Relaxed structures: Fd-3m MgIn2S4(100) on P4/nmm LaCuOS(001)

1 cell of MgIn2S4(100) on 4 of LaCuOS(001), with [01-1] along [100]; the film is strained by +4.2% and +4.2% in the plane and −5.8% along its normal. The learned potential PET-MAD placed the film on the substrate, for up to three pairs of terminations. DFT then relaxed up to 6 Å on each side of the interface, with the rest of the substrate held and the rest of the film rigid, and the same atoms of each slab alone.

The interface (24 Cu, 14 In, 24 La, 7 Mg, 24 O and 52 S atoms), relaxed in r2SCAN+rVV10:
145
Lattice="7.929 0 0 0 7.929 0 0 0 57.6" pbc="T T F"
Cu 3.958 3.955 6.765
Cu 7.923 3.955 6.765
Cu 3.958 7.919 6.765
Cu 7.923 7.919 6.765
S 0.002 1.972 7.55
S 3.966 1.972 7.55
S 0.002 5.936 7.55
S 3.966 5.936 7.55
La 1.985 0.001 9.302
La 5.949 0.001 9.302
La 1.985 3.966 9.302
La 5.949 3.966 9.302
O 0.003 0 10.541
O 3.967 0 10.541
O 0.003 3.965 10.541
O 3.967 3.965 10.541
O 1.984 1.983 10.559
O 5.948 1.983 10.559
O 1.984 5.948 10.559
O 5.948 5.948 10.559
La 0.002 1.982 11.82
La 3.966 1.982 11.82
La 0.002 5.947 11.82
La 3.966 5.947 11.82
S 1.982 0 13.413
S 5.947 0 13.413
S 1.982 3.965 13.413
S 5.947 3.965 13.413
Cu 0 0 14.76
Cu 3.965 0 14.76
Cu 1.982 1.982 14.76
Cu 5.947 1.982 14.76
Cu 0 3.965 14.76
Cu 3.965 3.965 14.76
Cu 1.982 5.947 14.76
Cu 5.947 5.947 14.76
S 0 1.982 16.108
S 3.965 1.982 16.108
S 0 5.947 16.108
S 3.965 5.947 16.108
La 1.982 0 17.727
La 5.947 0 17.727
La 1.982 3.965 17.727
La 5.947 3.965 17.727
O 0 0 18.992
O 3.965 0 18.992
O 1.982 1.982 18.992
O 5.947 1.982 18.992
O 0 3.965 18.992
O 3.965 3.965 18.992
O 1.982 5.947 18.992
O 5.947 5.947 18.992
La 0 1.982 20.259
La 3.965 1.982 20.259
La 0 5.947 20.259
La 3.965 5.947 20.259
S 1.982 0 21.877
S 5.947 0 21.877
S 1.982 3.965 21.877
S 5.947 3.965 21.877
Cu 0 0 23.225
Cu 3.965 0 23.225
Cu 1.982 1.982 23.225
Cu 5.947 1.982 23.225
Cu 0 3.965 23.225
Cu 3.965 3.965 23.225
Cu 1.982 5.947 23.225
Cu 5.947 5.947 23.225
S 0 1.982 24.572
S 3.965 1.982 24.572
S 0 5.947 24.572
S 3.965 5.947 24.572
La 1.983 3.958 26.167
La 5.946 3.954 26.198
La 1.984 7.926 26.209
La 5.949 7.926 26.212
O 1.971 1.986 27.443
O 0.007 3.946 27.429
O 3.958 3.966 27.432
O 1.997 5.937 27.446
O 5.95 1.973 27.479
O 5.947 5.942 27.469
O 0 7.925 27.481
O 3.972 7.92 27.48
La 3.938 1.998 28.707
La 0.021 5.903 28.691
La 7.925 1.981 28.767
La 3.974 5.921 28.753
S 1.976 3.977 30.186
S 5.934 3.958 30.326
S 2.026 7.923 30.291
S 5.977 0.06 30.687
Cu 6.218 5.851 31.413
Cu 0.154 7.632 31.422
Cu 5.468 2.09 31.498
Cu 2.918 1.039 31.908
In 2.01 4.195 32.584
S 0.109 5.831 32.846
S 3.885 2.551 33.065
S 2.123 0.105 35.233
Mg 4.995 2.31 35.165
S 5.947 0.064 35.326
In 0.209 6.313 35.291
S 2.074 4.418 35.384
S 5.899 4.56 35.397
In 3.906 6.275 35.643
Mg 1.956 2.191 36.575
S 4.189 2.265 37.743
In 6.047 0.269 37.887
S 7.768 2.292 37.856
In 6.044 4.343 37.908
S 7.844 6.273 37.893
S 4.22 6.272 38.13
Mg 2.022 6.254 39.164
S 2.033 0.484 40.411
In 0.035 2.289 40.43
In 4.002 2.29 40.429
S 2.006 4.093 40.407
S 5.994 0.483 40.451
S 5.971 4.094 40.455
Mg 5.988 6.255 41.7
S 0.22 6.242 42.943
S 3.825 6.266 42.941
In 2.027 0.306 42.967
S 0.218 2.275 42.985
S 3.827 2.304 42.988
In 2.02 4.269 42.963
Mg 5.987 2.29 44.233
S 6.039 0.051 45.218
S 1.985 0.069 45.543
S 2.033 4.448 45.533
In 0.053 6.164 45.513
In 4.054 6.212 45.495
S 6.017 4.413 45.595
Mg 1.804 2.272 46.665
In 6.088 0.383 47.674
S 4.122 2.182 47.683
S 4.28 6.427 48.019
S 7.805 6.322 48.122
S 7.758 2.194 48.168
In 6.011 4.147 48.216
Mg 2.093 7.312 48.84
In 3.81 2.218 50.185
S 5.312 4.002 50.612
S 2.378 0.532 50.906

The strained slab of Fd-3m MgIn2S4(100) alone (14 In, 7 Mg and 28 S atoms), relaxed in r2SCAN+rVV10:
49
Lattice="7.929 0 0 0 7.929 0 0 0 32" pbc="T T F"
S 3.766 2.649 6.776
S 0.325 5.607 7.075
In 2.091 4.094 7.478
Mg 4.993 2.365 8.789
S 2.112 0.092 9.542
In 0.158 6.282 9.475
S 5.921 0.151 9.566
S 5.822 4.542 9.665
S 2.119 4.381 9.99
In 3.93 6.345 9.993
Mg 2.036 2.078 11.024
S 7.822 6.281 12.1
In 6.069 0.32 12.175
S 4.232 2.253 12.16
S 7.79 2.3 12.164
In 6.023 4.316 12.196
S 4.252 6.301 12.458
Mg 2.023 6.251 13.468
S 2.034 0.48 14.715
In 0.036 2.285 14.734
In 4.003 2.287 14.733
S 2.007 4.089 14.71
S 5.995 0.479 14.755
S 5.972 4.09 14.759
Mg 5.989 6.252 16.004
S 0.221 6.238 17.247
S 3.827 6.262 17.244
In 2.028 0.303 17.271
S 0.22 2.271 17.288
S 3.828 2.301 17.291
In 2.021 4.266 17.267
Mg 5.988 2.286 18.536
S 6.04 0.047 19.521
S 1.986 0.065 19.847
S 2.034 4.445 19.837
In 0.055 6.161 19.817
In 4.056 6.208 19.798
S 6.018 4.41 19.898
Mg 1.805 2.269 20.968
In 6.089 0.38 21.977
S 4.123 2.179 21.987
S 4.282 6.424 22.323
S 7.806 6.318 22.425
S 7.759 2.19 22.472
In 6.013 4.143 22.519
Mg 2.094 7.309 23.143
In 3.812 2.215 24.488
S 5.313 3.999 24.916
S 2.379 0.528 25.209
